Relaxed structures: Cmcm VB(111) on Cmcm CrB(111)

1 cell of VB(111) on 1 of CrB(111), with [10-1] along [10-1]; the film is strained by −2.5% and −3.2% in the plane and +0.8% along its normal. The learned potential PET-MAD placed the film on the substrate, for up to three pairs of terminations. DFT then relaxed up to 6 Å on each side of the interface, with the rest of the substrate held and the rest of the film rigid, and the same atoms of each slab alone.

The interface (24 B, 12 Cr and 12 V atoms), relaxed in r2SCAN+rVV10:
48
Lattice="4.1035 0 0 -1.028 4.0279 0 0 0 35.84" pbc="T T F"
B 0.5 3.335 6.508
Cr 2.511 3.879 6.822
B 3.557 2.048 6.977
Cr 1.499 1.387 7.106
B 2.572 2.691 8.467
Cr 0.493 3.324 8.663
Cr 3.584 0.855 8.987
B 1.523 1.475 9.183
B 0.503 2.188 10.439
Cr 2.554 2.796 10.598
Cr 1.527 0.34 10.998
B 3.579 0.946 11.158
B 2.555 1.667 12.409
Cr 0.503 2.273 12.568
Cr 2.542 3.854 12.994
B 1.524 0.427 13.146
B 0.499 1.146 14.395
Cr 2.551 1.751 14.563
Cr 0.499 3.32 14.962
B 2.549 3.927 15.129
B 2.552 0.626 16.377
Cr 0.51 1.234 16.532
Cr 2.559 2.805 16.949
B 0.501 3.405 17.108
B 0.525 0.079 18.382
V 2.582 0.731 18.55
V 0.543 2.257 18.971
B 2.589 2.9 19.159
B 1.59 3.593 20.437
V 0.569 0.203 20.603
V 2.637 1.739 21.037
B 0.586 2.377 21.211
B -0.415 3.076 22.494
V 1.638 3.714 22.663
V 0.63 1.22 23.098
B 2.684 1.862 23.272
B 1.684 2.557 24.557
V -0.364 3.194 24.73
V 2.726 0.702 25.154
B 0.677 1.341 25.323
B -0.326 2.033 26.607
V 1.73 2.671 26.787
V 0.719 0.178 27.196
B 2.765 0.826 27.385
B 1.781 1.498 28.774
V -0.268 2.158 28.786
V 1.805 3.697 29.2
B 0.743 0.262 29.404

The slab of Cmcm CrB(111) alone (12 B and 12 Cr atoms), relaxed in r2SCAN+rVV10:
24
Lattice="4.1035 0 0 -1.028 4.0279 0 0 0 24" pbc="T T F"
B 0.5 3.335 6.725
Cr 2.511 3.879 7.039
B 3.557 2.048 7.193
Cr 1.499 1.387 7.322
B 2.572 2.691 8.683
Cr 0.493 3.324 8.88
Cr 3.584 0.855 9.203
B 1.523 1.475 9.4
B 0.503 2.188 10.656
Cr 2.554 2.796 10.814
Cr 1.527 0.34 11.215
B 3.579 0.946 11.374
B 2.555 1.667 12.625
Cr 0.503 2.273 12.785
Cr 2.542 3.85 13.22
B 1.522 0.427 13.36
B 0.502 1.142 14.621
Cr 2.549 1.757 14.826
Cr 0.518 3.31 15.129
B 2.538 3.948 15.351
Cr 0.533 1.199 16.713
B 2.575 0.562 16.874
Cr 2.596 2.738 16.966
B 0.499 3.294 17.305

The strained slab of Cmcm VB(111) alone (12 B and 12 V atoms), relaxed in r2SCAN+rVV10:
24
Lattice="4.1035 0 0 -1.028 4.0279 0 0 0 24" pbc="T T F"
B 0.515 0.093 6.494
V 2.537 0.693 6.649
V 0.507 2.228 7.127
B 2.554 2.883 7.096
B 1.57 3.578 8.503
V 0.542 0.196 8.694
V 2.607 1.732 9.108
B 0.562 2.374 9.303
B -0.444 3.069 10.578
V 1.61 3.713 10.745
V 0.603 1.218 11.184
B 2.656 1.859 11.357
B 1.657 2.553 12.641
V -0.392 3.19 12.815
V 2.698 0.699 13.239
B 0.65 1.337 13.407
B -0.354 2.029 14.692
V 1.702 2.667 14.871
V 0.691 0.175 15.281
B 2.738 0.823 15.47
B 1.753 1.494 16.858
V -0.295 2.155 16.871
V 1.777 3.693 17.285
B 0.716 0.259 17.489
